Relaxed structures: Al0.625Ga0.375N/AlN on Al0.875Ga0.125N(10−10)

Each layer is strained to the substrate's lattice, and an alloy is one quasirandom cell.

Bulk Al0.625Ga0.375N, strained in its (10-10) plane (10 Al, 6 Ga and 16 N atoms), relaxed in r2SCAN+rVV10:
32
Lattice="9.992 0 0 0 6.224 0 0 -3.112 5.4508" pbc="T T T"
N 0.69 1.556 0.908
Al 3.717 1.556 0.909
N 5.613 1.556 0.939
Ga 8.743 1.555 0.916
N 0.69 4.668 0.908
Al 3.717 4.668 0.909
N 5.613 4.668 0.939
Ga 8.743 4.667 0.916
Al 1.244 0 1.819
N 3.124 0 1.783
Al 6.215 0 1.812
Al 1.244 3.112 1.819
N 3.124 3.112 1.783
Al 6.215 3.112 1.812
N 8.098 -0.001 1.861
N 8.098 3.111 1.861
N 0.646 0 3.619
Ga 3.713 0 3.632
N 5.644 0.001 3.592
Al 8.748 0 3.624
N 0.646 3.112 3.619
Ga 3.713 3.112 3.632
N 5.644 3.114 3.592
Al 8.748 3.112 3.624
Al 1.217 -1.556 4.541
Ga 6.244 -1.554 4.55
N 8.189 -1.556 4.511
Al 1.217 1.556 4.541
Ga 6.244 1.558 4.55
N 8.189 1.556 4.511
N 3.096 -1.556 4.589
N 3.096 1.556 4.589

A superlattice of the two layers (52 Al, 12 Ga and 64 N atoms), relaxed in r2SCAN:
128
Lattice="9.992 0 0 0 6.224 0 0 0 21.6222" pbc="T T T"
N 0.691 1.556 0.918
Al 3.732 1.556 0.898
N 5.631 1.556 0.903
Ga 8.734 1.556 0.911
N 0.691 4.668 0.918
Al 3.732 4.668 0.898
N 5.631 4.668 0.903
Ga 8.734 4.668 0.911
Al 1.248 0 1.823
N 3.132 0 1.771
Al 6.22 0 1.799
Al 1.248 3.112 1.823
N 3.132 3.112 1.771
Al 6.22 3.112 1.799
N 8.104 0 1.866
N 8.104 3.112 1.866
N 0.656 0 3.622
Ga 3.72 0 3.625
N 5.651 0 3.581
Al 8.757 0 3.625
N 0.656 3.112 3.622
Ga 3.72 3.112 3.625
N 5.651 3.112 3.581
Al 8.757 3.112 3.625
Al 1.225 1.556 4.541
Ga 6.253 1.556 4.541
N 8.198 1.556 4.513
Al 1.225 4.668 4.541
Ga 6.253 4.668 4.541
N 8.198 4.668 4.513
N 3.104 1.556 4.584
N 3.104 4.668 4.584
N 0.699 1.556 6.357
Al 3.726 1.556 6.356
N 5.621 1.556 6.384
Ga 8.751 1.556 6.371
N 0.699 4.668 6.357
Al 3.726 4.668 6.356
N 5.621 4.668 6.383
Ga 8.751 4.668 6.371
N 3.132 0 7.231
N 3.132 3.112 7.231
Al 1.252 0 7.265
Al 6.222 0 7.259
N 8.104 0 7.318
Al 1.252 3.112 7.265
Al 6.222 3.112 7.259
N 8.104 3.112 7.318
N 5.652 0 9.041
N 5.652 3.112 9.041
N 0.651 0 9.06
Ga 3.716 0 9.083
Al 8.752 0 9.083
N 0.651 3.112 9.06
Ga 3.716 3.112 9.083
Al 8.752 3.112 9.083
Al 1.209 1.556 9.983
N 3.092 1.556 10.04
Ga 6.259 1.556 9.997
N 8.211 1.556 9.993
Al 1.209 4.668 9.983
N 3.092 4.668 10.04
Ga 6.259 4.668 9.997
N 8.211 4.668 9.993
N 0.637 1.556 11.79
Al 3.717 1.556 11.808
N 5.616 1.556 11.833
Al 8.737 1.556 11.798
N 0.637 4.668 11.79
Al 3.717 4.668 11.808
N 5.616 4.668 11.833
Al 8.737 4.668 11.798
Al 1.231 0 12.684
N 3.128 0 12.697
Al 6.225 0 12.701
N 8.127 0 12.68
Al 1.231 3.112 12.684
N 3.128 3.112 12.697
Al 6.225 3.112 12.701
N 8.127 3.112 12.68
N 0.631 0 14.476
Al 3.725 0 14.483
N 5.628 0 14.488
Al 8.722 0 14.474
N 0.631 3.112 14.476
Al 3.725 3.112 14.483
N 5.628 3.112 14.488
Al 8.722 3.112 14.474
Al 1.227 1.556 15.369
N 3.129 1.556 15.372
Al 6.224 1.556 15.375
N 8.126 1.556 15.363
Al 1.227 4.668 15.369
N 3.129 4.668 15.372
Al 6.224 4.668 15.375
N 8.126 4.668 15.363
N 0.632 1.556 17.162
Al 3.725 1.556 17.161
N 5.628 1.556 17.164
Al 8.722 1.556 17.152
N 0.632 4.668 17.162
Al 3.725 4.668 17.161
N 5.628 4.668 17.164
Al 8.722 4.668 17.152
N 3.128 0 18.049
N 8.127 0 18.039
N 3.128 3.112 18.049
N 8.127 3.112 18.039
Al 1.227 0 18.054
Al 6.224 0 18.052
Al 1.227 3.112 18.054
Al 6.224 3.112 18.052
N 0.634 0 19.849
Al 3.727 0 19.837
N 5.625 0 19.84
Al 8.725 0 19.827
N 0.634 3.112 19.849
Al 3.727 3.112 19.837
N 5.625 3.112 19.84
Al 8.725 3.112 19.827
Al 1.24 1.556 20.738
N 3.138 1.556 20.727
Al 6.214 1.556 20.73
N 8.111 1.556 20.691
Al 1.24 4.668 20.738
N 3.138 4.668 20.727
Al 6.214 4.668 20.73
N 8.111 4.668 20.691
